Relaxed structures: P63/mmc Zn(0001) on P-3m1 La2O3(0001)

7 cells of Zn(0001) on 3 of La2O3(0001), with [1-540] along [1-100]; the film is strained by −2.2% and −2.2% in the plane and +5.0% along its normal. The learned potential PET-MAD placed the film on the substrate, for up to three pairs of terminations. DFT then relaxed up to 6 Å on each side of the interface, with the rest of the substrate held and the rest of the film rigid, and the same atoms of each slab alone.

The interface (La18O27Zn35), relaxed in r2SCAN+rVV10:
80
Lattice="0 6.7967 0 -5.8861 -3.3984 0 0 0 43.2" pbc="T T F"
O -3.925 2.262 7.19
O -0.001 2.262 7.19
O -1.963 5.66 7.19
La -1.965 1.127 7.818
La -3.927 4.525 7.818
La -0.003 4.525 7.818
O -5.883 -3.392 9.353
O -3.922 0.007 9.353
O -1.959 3.405 9.353
La -1.965 -1.135 10.848
La -3.927 2.263 10.848
La -0.003 2.263 10.848
O -3.922 -2.265 11.521
O -5.884 1.134 11.521
O -1.96 1.134 11.521
O -1.962 -1.133 13.287
O -3.924 2.266 13.287
O 0 2.266 13.287
La -3.924 -2.266 13.945
La -1.962 1.133 13.945
La 0 4.531 13.945
O -3.924 0 15.435
O 0 0 15.435
O -1.962 3.398 15.435
La -1.962 -1.133 16.926
La -3.924 2.266 16.926
La 0 2.266 16.926
O -3.924 -2.266 17.584
O -1.962 1.133 17.584
O 0 4.531 17.584
O -3.924 2.266 19.326
O -1.962 -1.133 19.45
O 0 2.265 19.353
La -5.848 1.119 20.033
La -1.973 1.172 20.033
La -3.956 4.503 20.034
O -3.973 0.073 21.519
O -1.991 3.319 21.52
O -5.797 3.406 21.52
La -1.96 -1.133 22.776
La -0.001 2.267 23.122
La -3.925 2.266 23.163
O -3.87 -2.205 23.577
O -1.935 1.054 23.581
O -0.079 4.548 23.583
Zn -3.422 -1.704 25.674
Zn -1.726 0.408 25.674
Zn -0.748 4.682 25.679
Zn -4.161 0.752 26.399
Zn -2.503 2.812 26.396
Zn -5.115 3.22 26.402
Zn -0.006 2.262 26.48
Zn -1.958 -1.128 28.701
Zn -4.463 -0.645 28.715
Zn -0.286 0.797 28.728
Zn -2.785 1.282 28.662
Zn -5.346 1.778 28.658
Zn -1.123 3.257 28.727
Zn -3.632 3.749 28.664
Zn -3.355 -1.617 31.064
Zn -5.878 -1.132 31.064
Zn -1.674 0.325 31.064
Zn -4.196 0.81 31.064
Zn -2.514 2.752 31.064
Zn -5.037 3.237 31.064
Zn -0.833 4.694 31.064
Zn -1.971 -1.132 33.478
Zn -4.493 -0.646 33.478
Zn -0.289 0.81 33.478
Zn -2.811 1.296 33.478
Zn -5.334 1.781 33.478
Zn -1.13 3.237 33.478
Zn -3.652 3.723 33.478
Zn -3.372 -1.62 35.953
Zn -1.691 0.322 35.953
Zn -4.213 0.808 35.953
Zn -0.009 2.264 35.953
Zn -2.532 2.749 35.953
Zn -5.054 3.235 35.953
Zn -0.85 4.691 35.953

The strained slab of P63/mmc Zn(0001) alone (Zn35), relaxed in r2SCAN+rVV10:
35
Lattice="0 6.7967 0 -5.8861 -3.3984 0 0 0 23.04" pbc="T T F"
Zn -2.531 2.741 6.64
Zn -5.054 3.227 6.65
Zn -0.849 4.685 6.641
Zn -3.371 -1.627 6.653
Zn -1.689 0.315 6.65
Zn -4.211 0.802 6.65
Zn -0.007 2.258 6.652
Zn -4.493 -0.653 9.117
Zn -0.284 0.801 9.108
Zn -2.809 1.287 9.114
Zn -5.333 1.772 9.108
Zn -1.131 3.229 9.111
Zn -3.65 3.714 9.104
Zn -1.97 5.656 9.113
Zn -3.357 -1.627 11.511
Zn -5.88 -1.141 11.511
Zn -1.676 0.315 11.511
Zn -4.198 0.801 11.511
Zn -2.517 2.743 11.511
Zn -5.039 3.228 11.511
Zn -0.835 4.684 11.511
Zn -4.495 -0.656 13.925
Zn -0.291 0.801 13.925
Zn -2.813 1.286 13.925
Zn -5.336 1.772 13.925
Zn -1.132 3.228 13.925
Zn -3.654 3.714 13.925
Zn -1.973 5.656 13.925
Zn -3.374 -1.629 16.4
Zn -1.693 0.313 16.4
Zn -4.215 0.798 16.4
Zn -0.011 2.255 16.4
Zn -2.534 2.74 16.4
Zn -5.056 3.226 16.4
Zn -0.852 4.682 16.4
